YCuAl4Ge2 (R-3m)

The starting structure is a guess, made by putting other elements into another crystal's structure, and relaxing or resizing it with learned potentials.

Structure relaxed by r2SCAN in our DFT code. Relaxed separately: PBEsol (our DFT code), the machine-learned potential MACE-MPA-0 and BEEF-vdW (VASP).

Computing times, on virtual CPUs of a shared AMD EPYC server
Method | k-points | One run
r2SCAN (our DFT code) | 10×10×10 | 2 min on 1 CPU
PBEsol (our DFT code) | 10×10×10 | 24 s on 6 CPUs
BEEF-vdW (VASP) | 10×10×10 | not given
r2SCAN+SOC (our DFT code) | 10×10×10 | 1.8 min on 2 CPUs
HSE06 (our DFT code) | 8×8×8 | 50 s on 8 CPUs
MACE-MPA-0 | n/a | under 1 s on 1 CPU
One run is the wall time to compute the 8-atom cell from scratch, at fixed geometry with those k-points, plus any analysis of its bands, orbitals and charges, which differs between methods.

BEEF-vdW is a GGA with nonlocal correlation for dispersion forces, fitted with surface chemistry in mind. The density of states is a broadened average over interpolated bands, and can be 20% or more from the value at the Fermi level itself.

The crystal is trigonal (R-3m). Its primitive cell in POSCAR format:
YCuAl4Ge2
1.0
-4.1213 0 0
2.0607 -3.5692 0
2.0607 1.1897 10.1943
Al Cu Ge Y
4 1 2 1
Direct
0.3795 0.1897 0.5692
0.6205 0.8103 0.4308
0.8408 0.4204 0.2611
0.1592 0.5796 0.7389
0 0.5 0.5
0.5528 0.2764 0.8291
0.4472 0.7236 0.1709
0 0 0

Property | r2SCAN | PBEsol | MACE-MPA-0 | BEEF-vdW
Formation energy (eV/atom) | −0.426 | −0.378 | −0.352 | −0.311
Volume per atom (Å³) | 18.74 | 18.49 | 19.05 | 19.17
Bulk modulus (GPa) | 90 | 88 | 81 | n/a
Density of states at E_F (states/eV per atom) | 0.16 | 0.17 | n/a | 0.18
Shear modulus (GPa) | 63 | 57 | 39 | n/a
Debye temperature from elasticity (K) | 463 | 441 | 368 | n/a
Highest phonon at Γ (cm⁻¹) | n/a | 311 | 279 | n/a

It has no band gap in r2SCAN. It has none in HSE06 either.

At 0 K, PBEsol finds no imaginary vibration at the zone centre.